Relaxed surfaces of Li2MnO2 (P-3m1)

Miller indices refer to the conventional cell with roughly a = 3.2 Å, c = 5.3 Å. A slab's termination, or an adsorbate's site, needn't be the most stable one. Unless it was free, the lattice is the bulk crystal's, which may come from another functional.

A (0001) slab with H added as an adsorbate (1 H, 16 Li, 8 Mn and 16 O atoms, net moment 1 μB), relaxed in r2SCAN with the first 24 atoms held:
41
Lattice="5.4725 0 0 0 6.3062 0 0 0 23.4304" pbc="T T F"
Li 1.828 0.007 5.906
Li 4.564 1.569 5.906
Li 1.828 3.16 5.906
Li 4.564 4.722 5.906
O 3.653 0.003 6.53
O 0.917 1.574 6.53
O 3.653 3.156 6.53
O 0.917 4.727 6.53
Mn 2.736 1.613 7.833
Mn 0 3.117 7.833
Mn 2.736 4.766 7.833
Mn 0 6.27 7.833
O 1.821 0.004 9.137
O 4.557 1.573 9.137
O 1.821 3.157 9.137
O 4.557 4.726 9.137
Li 3.646 0.004 9.776
Li 0.91 1.572 9.776
Li 3.646 3.157 9.776
Li 0.91 4.725 9.776
Li 1.822 0.004 11.154
Li 4.559 1.572 11.154
Li 1.822 3.157 11.154
Li 4.559 4.725 11.154
O 3.672 0.008 11.718
O 0.891 1.571 11.772
O 3.556 3.259 11.834
O 1.037 4.707 11.84
Mn 2.71 4.69 13.024
Mn 5.405 6.252 13.067
Mn 2.665 1.519 13.17
Mn 0.04 3.002 13.223
O 4.317 4.6 14.105
O 1.895 6.04 14.127
O 4.489 1.487 14.297
O 1.71 2.978 14.483
Li 3.533 3.058 15.051
Li 0.919 4.746 15.227
Li 3.896 6.162 15.227
Li 0.733 1.267 15.298
H 0.048 6.051 16.317

A (0001) slab with H added as an adsorbate (1 H, 16 Li, 8 Mn and 16 O atoms, net moment 1 μB), relaxed in r2SCAN with the first 24 atoms held:
41
Lattice="5.4725 0 0 0 6.3062 0 0 0 23.4304" pbc="T T F"
Li 1.828 0.007 5.906
Li 4.564 1.569 5.906
Li 1.828 3.16 5.906
Li 4.564 4.722 5.906
O 3.653 0.003 6.53
O 0.917 1.574 6.53
O 3.653 3.156 6.53
O 0.917 4.727 6.53
Mn 2.736 1.613 7.833
Mn 0 3.117 7.833
Mn 2.736 4.766 7.833
Mn 0 6.27 7.833
O 1.821 0.004 9.137
O 4.557 1.573 9.137
O 1.821 3.157 9.137
O 4.557 4.726 9.137
Li 3.646 0.004 9.776
Li 0.91 1.572 9.776
Li 3.646 3.157 9.776
Li 0.91 4.725 9.776
Li 1.822 0.004 11.154
Li 4.559 1.572 11.154
Li 1.822 3.157 11.154
Li 4.559 4.725 11.154
O 0.925 4.704 11.736
O 3.761 0.031 11.835
O 0.848 1.49 11.823
O 3.623 3.155 11.772
Mn 5.43 0.124 13.06
Mn 2.724 1.654 13.095
Mn 2.71 4.694 13.132
Mn 5.403 3.27 13.185
O 1.609 0.058 14.086
O 4.605 5.087 14.191
O 4.517 1.721 14.32
O 1.764 3.268 14.359
Li 0.865 4.875 15.038
Li 3.566 0.23 15.185
Li 0.986 1.615 15.202
Li 3.289 2.723 15.435
H 2.536 1.322 16.41

A (0001) slab (16 Li, 8 Mn and 16 O atoms), relaxed in r2SCAN with the first 24 atoms held:
40
Lattice="5.4725 0 0 0 6.3062 0 0 0 23.4304" pbc="T T F"
Li 1.828 0.007 5.906
Li 4.564 1.569 5.906
Li 1.828 3.16 5.906
Li 4.564 4.722 5.906
O 3.653 0.003 6.53
O 0.917 1.574 6.53
O 3.653 3.156 6.53
O 0.917 4.727 6.53
Mn 2.736 1.613 7.833
Mn 0 3.117 7.833
Mn 2.736 4.766 7.833
Mn 0 6.27 7.833
O 1.821 0.004 9.137
O 4.557 1.573 9.137
O 1.821 3.157 9.137
O 4.557 4.726 9.137
Li 3.646 0.004 9.776
Li 0.91 1.572 9.776
Li 3.646 3.157 9.776
Li 0.91 4.725 9.776
Li 1.822 0.004 11.154
Li 4.559 1.572 11.154
Li 1.822 3.157 11.154
Li 4.559 4.725 11.154
O 3.647 0.003 11.792
O 0.911 1.574 11.793
O 3.647 3.157 11.794
O 0.911 4.727 11.794
Mn 2.733 1.61 13.097
Mn 5.468 3.122 13.098
Mn 2.733 4.762 13.098
Mn 5.469 6.275 13.098
O 1.816 0.003 14.4
O 4.552 1.574 14.4
O 1.817 3.157 14.4
O 4.553 4.727 14.4
Li 3.641 0.007 15.024
Li 0.906 1.57 15.024
Li 3.642 3.16 15.025
Li 0.905 4.723 15.024
